Relaxed structures from a DFT study of O on As's site at the As core of the 90° Shockley partial in GaAs (F-43m)

They can include metastable forms and reference structures, such as a clean host or a free molecule. Learned potentials proposed many of the starting structures, and made any amorphous part.

The defect in the dipole's cell (As287Ga288O, charge -2, net moment 1 μB), relaxed in r2SCAN:
576
Lattice="19.6274 -19.6999 0.0151 21.968 19.6999 -0.0305 0 0 16.0337" pbc="T T T"
As 20.433 -16.825 0.027
Ga 22.722 -15.996 0.021
As 15.682 -13.531 0.022
As 22.625 -13.537 0.013
Ga 17.999 -12.709 0.02
As 10.981 -10.263 0.025
As 17.967 -10.248 0.013
Ga 20.286 -9.431 0.008
As 20.32 -6.972 0.006
Ga 8.594 -6.123 0.023
Ga 15.699 -6.138 0.003
Ga 22.639 -6.147 0
As 8.501 -3.664 0.024
As 22.763 -3.69 -0.004
As 36.188 -3.733 0.041
Ga 3.807 -2.87 0.025
Ga 18.19 -2.862 0.001
As 18.54 -0.418 0.001
As 38.149 -0.426 0.018
Ga 1.107 0.414 0.04
As 35.46 2.841 0.023
As 21.149 2.872 -0.005
Ga 23.488 3.697 -0.004
Ga 37.761 3.709 0.005
Ga 16.642 3.765 -0.003
As 30.616 6.072 0.021
As 16.708 6.202 0.001
As 23.589 6.156 -0.004
Ga 32.944 6.942 0.008
Ga 19.004 7.003 -0.006
Ga 25.925 6.959 0.003
As 25.951 9.424 0
As 19.018 9.45 0
Ga 14.418 10.242 0.012
Ga 28.279 10.24 0.012
Ga 21.318 10.269 -0.005
As 14.383 12.684 0.045
As 21.274 12.724 -0.004
As 28.248 12.71 -0.001
Ga 16.661 13.522 0.01
Ga 23.579 13.541 -0.006
As 23.47 15.997 -0.008
Ga 18.822 16.818 0.005
Ga 31.758 -2.723 0.076
O 31.877 -0.777 0.085
As 3.45 -0.418 0.09
Ga 7.91 0.399 0.065
Ga 35.804 0.383 0.075
Ga 30.62 3.578 0.065
Ga 13.886 0.627 0.271
Ga 11.643 0.616 1.306
Ga 12.174 -6.053 1.948
As 12.237 -3.569 1.856
As 29.094 -0.513 1.929
Ga 31.849 0.064 1.928
Ga 24.376 0.406 1.944
As 10.971 2.939 1.897
Ga 8.706 7.029 1.943
As 16.983 -16.814 2.035
Ga 19.283 -15.986 2.032
As 19.171 -13.531 2.022
As 26.049 -13.499 1.99
Ga 14.48 -12.736 2.028
Ga 21.475 -12.712 2.015
As 14.471 -10.255 2.016
As 21.439 -10.256 2.009
As 28.308 -10.239 1.982
Ga 30.614 -9.465 1.991
Ga 9.817 -9.403 2.034
Ga 16.802 -9.426 2.02
Ga 23.741 -9.426 2.005
As 16.84 -6.958 2.022
As 23.77 -6.976 2.001
As 30.592 -7.036 1.993
As 9.826 -6.906 2.022
Ga 26.076 -6.16 1.992
Ga 32.845 -6.151 2.032
Ga 19.177 -6.145 2.013
As 5.023 -3.677 2.037
As 19.307 -3.685 2.016
As 26.177 -3.714 1.989
Ga 21.65 -2.853 2
Ga 28.476 -2.882 1.986
Ga 14.681 -2.805 1.98
Ga 35.047 -2.85 2.037
As 21.998 -0.408 1.987
As 34.555 -0.447 2.006
Ga 17.501 0.418 2.029
Ga 39.276 0.429 2.003
As 31.84 2.631 1.997
As 4.24 2.873 2.01
As 17.718 2.878 2
As 24.659 2.86 1.983
Ga 27.048 3.634 1.991
Ga 34.18 3.588 2.01
Ga 20.025 3.703 2
Ga 6.494 3.759 1.966
Ga 13.213 3.832 1.967
As 27.103 6.113 1.996
As 34.124 6.085 2.005
As 20.129 6.16 1.998
As 13.269 6.251 1.996
Ga 29.458 6.902 2.037
Ga 15.57 7.011 2.003
Ga 22.442 6.985 1.999
As 15.571 9.449 2.012
As 22.472 9.445 2
As 29.47 9.402 2.014
Ga 17.863 10.262 2.002
Ga 24.79 10.264 2.002
As 17.82 12.708 2.006
As 24.759 12.727 2.001
Ga 20.107 13.536 2.001
Ga 27.079 13.559 2.006
As 19.996 15.986 1.998
Ga 22.277 16.817 1.994
As 21.964 19.275 2.002
As 32.788 -3.695 2.088
Ga 7.342 -2.795 2.072
As 15.21 -0.395 2.059
Ga 4.649 0.423 2.078
As 7.033 -0.339 2.21
As 11.752 -0.358 3.635
Ga 11.188 -2.749 3.916
Ga 27.846 0.312 3.888
Ga 35.798 0.408 3.916
Ga 9.859 3.811 3.926
As 9.848 6.244 3.939
As 20.44 -16.823 4.036
Ga 22.73 -15.994 4.033
As 15.688 -13.533 4.028
As 22.62 -13.542 4.02
Ga 18.004 -12.711 4.025
Ga 24.911 -12.714 4.009
As 10.981 -10.277 4.031
As 17.975 -10.252 4.019
As 24.868 -10.268 4.006
Ga 27.162 -9.458 3.993
Ga 13.301 -9.393 4.011
Ga 20.292 -9.433 4.014
As 20.33 -6.976 4.01
As 27.16 -7.028 3.999
As 13.319 -6.901 3.988
Ga 29.461 -6.272 4.003
Ga 15.675 -6.107 4.023
Ga 22.645 -6.144 4.003
Ga 8.671 -6.009 4.032
As 29.469 -3.869 3.987
As 22.772 -3.691 3.998
As 36.209 -3.729 4.012
As 15.774 -3.639 4.03
As 8.696 -3.498 4.038
Ga 3.78 -2.882 4.03
Ga 25.095 -2.865 3.989
Ga 18.158 -2.843 4.015
As 3.445 -0.424 4.031
As 25.463 -0.429 3.952
As 38.155 -0.412 3.988
Ga 1.125 0.419 4.019
Ga 14.052 0.402 4.045
Ga 20.879 0.421 4.013
As 28.2 2.772 3.995
As 14.286 2.878 3.953
As 21.163 2.874 3.997
As 35.44 2.859 4.016
As 7.576 3.002 3.995
Ga 30.649 3.434 4.038
Ga 16.581 3.697 3.996
Ga 23.505 3.693 3.987
Ga 37.752 3.708 4.004
As 30.634 5.985 4.026
As 16.679 6.154 4.002
As 23.603 6.158 3.995
Ga 32.942 6.922 4.009
Ga 12.137 7.04 3.995
Ga 18.981 6.973 4
Ga 25.94 6.969 3.993
As 19.005 9.426 4.001
As 25.973 9.444 3.999
As 12.124 9.468 3.995
Ga 14.418 10.271 4.003
Ga 21.306 10.255 4.004
Ga 28.308 10.279 4.007
As 14.381 12.712 4.008
As 21.265 12.71 4.004
As 28.307 12.77 4.003
Ga 16.665 13.528 4.004
Ga 23.568 13.53 4.003
As 23.451 15.986 4.001
Ga 18.837 16.831 3.997
As 18.523 -0.399 4.071
Ga 31.688 -2.956 4.162
Ga 8.068 0.611 4.297
As 31.311 -0.564 4.427
Ga 10.308 0.603 5.332
As 28.971 -0.559 5.86
As 10.943 2.929 5.906
As 16.965 -16.82 6.045
Ga 19.271 -15.995 6.041
As 19.165 -13.537 6.033
As 26.045 -13.501 6.027
Ga 14.503 -12.709 6.029
Ga 21.471 -12.718 6.027
As 21.433 -10.262 6.021
As 28.308 -10.25 5.996
As 14.482 -10.238 6.013
Ga 30.607 -9.459 6.018
Ga 9.817 -9.408 6.031
Ga 16.812 -9.423 6.02
Ga 23.734 -9.432 6.008
As 16.85 -6.962 6.012
As 23.759 -6.984 6.01
As 30.601 -7.034 6.019
As 9.824 -6.912 6.033
Ga 26.064 -6.175 6.003
Ga 12.169 -6.055 6.011
Ga 19.184 -6.148 6.011
As 4.997 -3.708 6.026
As 19.314 -3.692 6.004
As 26.152 -3.734 6.003
As 12.223 -3.565 6.009
Ga 21.654 -2.86 5.998
Ga 28.448 -2.928 5.969
Ga 35.084 -2.915 6.021
Ga 7.301 -2.815 6.022
As 34.874 -0.457 5.979
As 22.006 -0.416 5.997
Ga 24.346 0.418 5.955
Ga 39.285 0.425 5.992
As 4.234 2.876 6.026
As 17.697 2.876 6.006
As 24.647 2.869 5.99
Ga 13.233 3.725 5.966
Ga 20.019 3.692 5.997
Ga 27.023 3.662 5.971
Ga 34.235 3.663 6.038
Ga 6.498 3.758 6.025
As 27.094 6.131 5.996
As 34.155 6.135 6.018
As 13.256 6.176 5.981
As 20.124 6.153 6.003
Ga 29.452 6.904 6.003
Ga 8.709 7.012 5.961
Ga 15.548 6.992 5.999
Ga 22.441 6.973 5.998
As 15.557 9.44 6.004
As 22.467 9.433 6.005
As 29.469 9.402 6.006
Ga 17.858 10.245 6.002
Ga 24.786 10.248 6.003
As 17.819 12.69 5.998
As 24.748 12.709 6.005
Ga 20.104 13.535 6.006
Ga 27.067 13.534 6.002
As 19.996 15.99 6.003
Ga 22.28 16.823 6.008
As 22 19.286 6.007
Ga 32.892 -6.241 6.06
As 32.859 -3.819 6.106
Ga 14.635 -2.777 6.057
As 6.748 -0.403 6.103
Ga 4.466 0.411 6.072
Ga 17.324 0.428 6.066
As 31.926 2.754 6.117
As 14.929 -0.325 6.196
Ga 32.572 0.341 6.303
As 10.198 -0.387 7.642
Ga 27.818 0.377 7.844
Ga 10.81 -2.776 7.917
Ga 9.874 3.775 7.926
As 20.431 -16.827 8.049
Ga 22.721 -15.997 8.041
As 15.678 -13.534 8.04
As 22.623 -13.539 8.031
Ga 17.997 -12.712 8.038
Ga 24.904 -12.677 8.019
As 10.978 -10.266 8.042
As 17.965 -10.25 8.03
As 24.875 -10.234 8.015
Ga 13.308 -9.422 8.02
Ga 20.284 -9.433 8.024
Ga 27.179 -9.43 7.999
As 20.316 -6.975 8.022
As 27.196 -6.987 8.006
As 13.349 -6.946 7.995
Ga 29.5 -6.191 8.018
Ga 8.593 -6.125 8.038
Ga 15.697 -6.139 8.019
Ga 22.633 -6.15 8.013
As 36.219 -3.784 8.014
As 8.499 -3.665 8.041
As 15.825 -3.681 8.011
As 22.751 -3.694 8.011
As 29.547 -3.746 8.003
Ga 3.805 -2.874 8.045
Ga 18.186 -2.863 8.011
Ga 25.071 -2.862 7.992
As 18.537 -0.418 8.008
As 25.435 -0.422 7.96
As 38.237 -0.434 8.021
Ga 20.865 0.423 7.983
Ga 35.934 0.383 7.969
As 28.175 2.825 7.98
As 35.446 2.822 8.041
As 7.631 2.879 8.004
As 21.151 2.873 8.003
As 14.361 3.01 8.003
Ga 23.493 3.695 7.993
Ga 37.751 3.706 8.029
Ga 16.641 3.77 8.009
As 30.608 6.068 8.029
As 9.841 6.209 7.958
As 16.704 6.21 8.009
As 23.591 6.154 8.005
Ga 32.938 6.938 8.018
Ga 12.137 6.991 7.985
Ga 19.003 7.003 8.008
Ga 25.929 6.956 8.004
As 12.13 9.42 7.99
As 25.951 9.421 8.011
As 19.014 9.45 8.012
Ga 14.424 10.225 8.024
Ga 28.285 10.225 8.017
Ga 21.316 10.266 8.01
As 21.271 12.721 8.012
As 28.249 12.7 8.011
Ga 16.678 13.48 8.008
Ga 23.577 13.538 8.012
As 23.468 15.994 8.012
Ga 18.841 16.802 8.016
As 3.452 -0.42 8.118
Ga 1.112 0.413 8.078
Ga 7.907 0.396 8.083
Ga 30.587 3.572 8.057
As 14.393 12.659 8.053
Ga 31.854 -3.008 8.172
Ga 13.889 0.626 8.285
As 32.408 -0.63 8.648
Ga 11.646 0.613 9.321
As 34.67 -0.608 9.816
As 12.237 -3.57 9.872
As 28.732 -0.471 9.926
As 10.973 2.936 9.913
As 19.165 -13.537 10.04
As 26.045 -13.507 10.007
Ga 14.463 -12.754 10.043
Ga 21.471 -12.717 10.033
As 14.46 -10.269 10.033
As 21.434 -10.261 10.026
As 28.301 -10.257 9.998
Ga 30.611 -9.504 10.006
Ga 16.793 -9.437 10.036
Ga 23.736 -9.431 10.022
As 30.597 -7.083 10.006
As 16.831 -6.967 10.038
As 23.76 -6.981 10.016
As 9.826 -6.908 10.038
Ga 19.167 -6.152 10.028
Ga 26.066 -6.17 10.006
Ga 12.173 -6.054 9.965
As 19.291 -3.691 10.03
As 26.153 -3.717 9.998
Ga 35.089 -3.019 10.03
Ga 21.628 -2.858 10.011
Ga 28.461 -2.93 10.002
Ga 14.681 -2.805 9.996
As 21.937 -0.409 10.008
Ga 17.506 0.42 10.041
Ga 24.283 0.424 9.955
As 4.24 2.869 10.028
As 17.719 2.881 10.013
As 24.635 2.869 10.001
Ga 34.147 3.552 10.035
Ga 20.028 3.702 10.014
Ga 27.017 3.658 10
Ga 6.493 3.752 9.983
Ga 13.215 3.829 9.983
As 27.09 6.128 10.014
As 34.096 6.059 10.021
As 13.27 6.247 10.011
As 20.129 6.161 10.014
Ga 29.448 6.903 10.049
Ga 8.702 7.013 9.959
Ga 15.572 7.005 10.021
Ga 22.444 6.982 10.013
As 15.571 9.442 10.034
As 22.47 9.442 10.016
As 29.468 9.402 10.03
Ga 17.864 10.253 10.023
Ga 24.79 10.259 10.017
As 17.819 12.698 10.028
As 24.757 12.723 10.018
Ga 20.106 13.528 10.022
Ga 27.079 13.553 10.02
As 19.996 15.98 10.023
Ga 22.276 16.814 10.018
As 21.949 19.271 10.04
As 16.976 -16.821 10.057
Ga 19.28 -15.991 10.054
Ga 9.816 -9.405 10.05
Ga 32.882 -6.299 10.104
As 5.023 -3.682 10.054
Ga 7.341 -2.797 10.089
As 15.213 -0.394 10.074
Ga 4.647 0.419 10.103
Ga 39.253 0.422 10.05
As 31.7 2.751 10.127
As 32.842 -3.879 10.191
As 7.032 -0.342 10.231
Ga 30.994 0.375 10.359
As 11.758 -0.359 11.652
Ga 11.19 -2.749 11.933
Ga 27.63 0.386 11.904
Ga 9.86 3.805 11.943
Ga 22.731 -15.998 12.049
As 15.666 -13.555 12.045
As 22.616 -13.547 12.037
Ga 17.989 -12.726 12.042
Ga 24.907 -12.723 12.026
As 10.977 -10.28 12.05
As 17.963 -10.265 12.035
As 24.859 -10.278 12.023
Ga 27.153 -9.478 12.008
Ga 13.297 -9.398 12.03
Ga 20.282 -9.443 12.03
As 20.317 -6.985 12.026
As 27.143 -7.05 12.01
As 13.317 -6.905 12.005
Ga 29.452 -6.338 12.006
Ga 22.631 -6.154 12.018
Ga 15.672 -6.11 12.041
Ga 8.671 -6.009 12.049
As 29.435 -3.934 11.988
As 22.743 -3.699 12.01
As 15.77 -3.642 12.049
Ga 3.78 -2.885 12.049
Ga 25.057 -2.877 11.995
Ga 18.153 -2.845 12.035
As 25.325 -0.425 11.983
As 38.032 -0.43 11.993
Ga 1.112 0.413 12.049
Ga 20.862 0.423 12.049
Ga 35.618 0.39 11.995
As 28.142 2.809 12.032
As 35.398 2.841 12.038
As 14.288 2.878 11.971
As 21.157 2.875 12.019
As 7.577 2.998 12.012
Ga 16.584 3.694 12.014
Ga 23.496 3.698 12.012
Ga 37.737 3.684 12.02
As 9.847 6.237 11.957
As 16.68 6.152 12.022
As 23.599 6.161 12.016
Ga 32.934 6.919 12.036
Ga 12.137 7.026 12.014
Ga 18.982 6.973 12.02
Ga 25.936 6.973 12.02
As 19.004 9.427 12.026
As 25.971 9.446 12.02
As 12.125 9.451 12.016
Ga 14.428 10.225 12.05
Ga 21.306 10.252 12.023
Ga 28.306 10.282 12.025
As 21.263 12.708 12.026
As 28.307 12.771 12.019
Ga 16.671 13.5 12.039
Ga 23.567 13.527 12.022
As 23.449 15.983 12.023
Ga 18.831 16.822 12.02
As 20.441 -16.828 12.053
As 36.214 -3.754 12.061
As 8.698 -3.499 12.054
As 3.436 -0.428 12.055
As 18.512 -0.4 12.096
Ga 14.057 0.402 12.063
As 30.601 6.044 12.089
As 14.399 12.656 12.09
Ga 31.648 -3.057 12.175
Ga 30.576 3.535 12.157
Ga 8.074 0.608 12.314
As 31.105 -0.669 12.656
Ga 10.313 0.602 13.349
As 28.842 -0.635 13.749
As 10.944 2.928 13.925
As 19.158 -13.544 14.048
As 26.045 -13.502 14.044
Ga 14.487 -12.73 14.049
Ga 21.465 -12.725 14.043
As 14.473 -10.253 14.03
As 21.426 -10.269 14.037
As 28.306 -10.253 14.012
Ga 30.608 -9.469 14.035
Ga 16.804 -9.433 14.038
Ga 23.727 -9.443 14.025
As 16.845 -6.969 14.029
As 23.744 -6.995 14.024
As 30.592 -7.044 14.036
Ga 19.18 -6.152 14.03
Ga 26.049 -6.199 14.016
Ga 12.17 -6.055 14.029
As 26.099 -3.758 14.006
As 5 -3.708 14.042
As 19.31 -3.695 14.024
As 12.224 -3.565 14.026
Ga 28.397 -3.034 13.969
Ga 21.649 -2.863 14.024
Ga 7.304 -2.815 14.038
As 21.994 -0.417 14.037
Ga 24.326 0.426 14.029
Ga 39.198 0.412 14.014
As 4.236 2.875 14.041
As 17.696 2.874 14.027
As 24.63 2.874 14.025
Ga 13.234 3.724 13.985
Ga 20.018 3.691 14.021
Ga 26.999 3.666 14.031
Ga 6.5 3.757 14.041
As 27.086 6.136 14.031
As 34.134 6.104 14.038
As 13.257 6.174 14.004
As 20.123 6.153 14.024
Ga 8.709 7.01 13.978
Ga 15.553 6.978 14.028
Ga 22.439 6.974 14.022
As 15.566 9.422 14.047
As 22.468 9.433 14.025
As 29.46 9.427 14.038
Ga 17.859 10.249 14.032
Ga 24.787 10.249 14.024
As 17.817 12.699 14.043
As 24.75 12.709 14.023
Ga 20.103 13.539 14.029
Ga 27.067 13.535 14.019
As 19.988 15.996 14.03
Ga 22.273 16.827 14.026
As 21.946 19.285 14.019
As 16.96 -16.826 14.055
Ga 19.27 -16.002 14.052
Ga 9.817 -9.405 14.051
As 9.825 -6.909 14.05
Ga 32.869 -6.225 14.101
Ga 35.065 -2.927 14.06
Ga 14.636 -2.777 14.076
As 34.723 -0.484 14.09
As 6.753 -0.404 14.119
Ga 4.473 0.411 14.085
Ga 17.322 0.427 14.093
Ga 34.194 3.62 14.08
Ga 29.433 6.942 14.06
As 32.825 -3.779 14.156
As 14.928 -0.325 14.217
As 31.889 2.666 14.184
Ga 32.388 0.176 14.529
As 10.2 -0.386 15.658
Ga 10.811 -2.775 15.935
Ga 9.874 3.779 15.944
Ga 24.906 -12.674 16.035
As 24.878 -10.231 16.031
Ga 13.31 -9.42 16.037
Ga 27.181 -9.422 16.015
As 27.197 -6.977 16.019
As 13.351 -6.945 16.011
Ga 29.5 -6.172 16.028
As 15.829 -3.68 16.03
As 29.53 -3.725 16.003
Ga 25.089 -2.861 16.025
As 25.546 -0.43 15.961
Ga 27.989 0.339 15.989
Ga 20.869 0.42 16.024
As 28.214 2.808 16
As 7.632 2.882 16.022
As 14.361 3.009 16.023
As 9.841 6.214 15.977
Ga 12.138 6.998 16.005
As 12.128 9.43 16.014
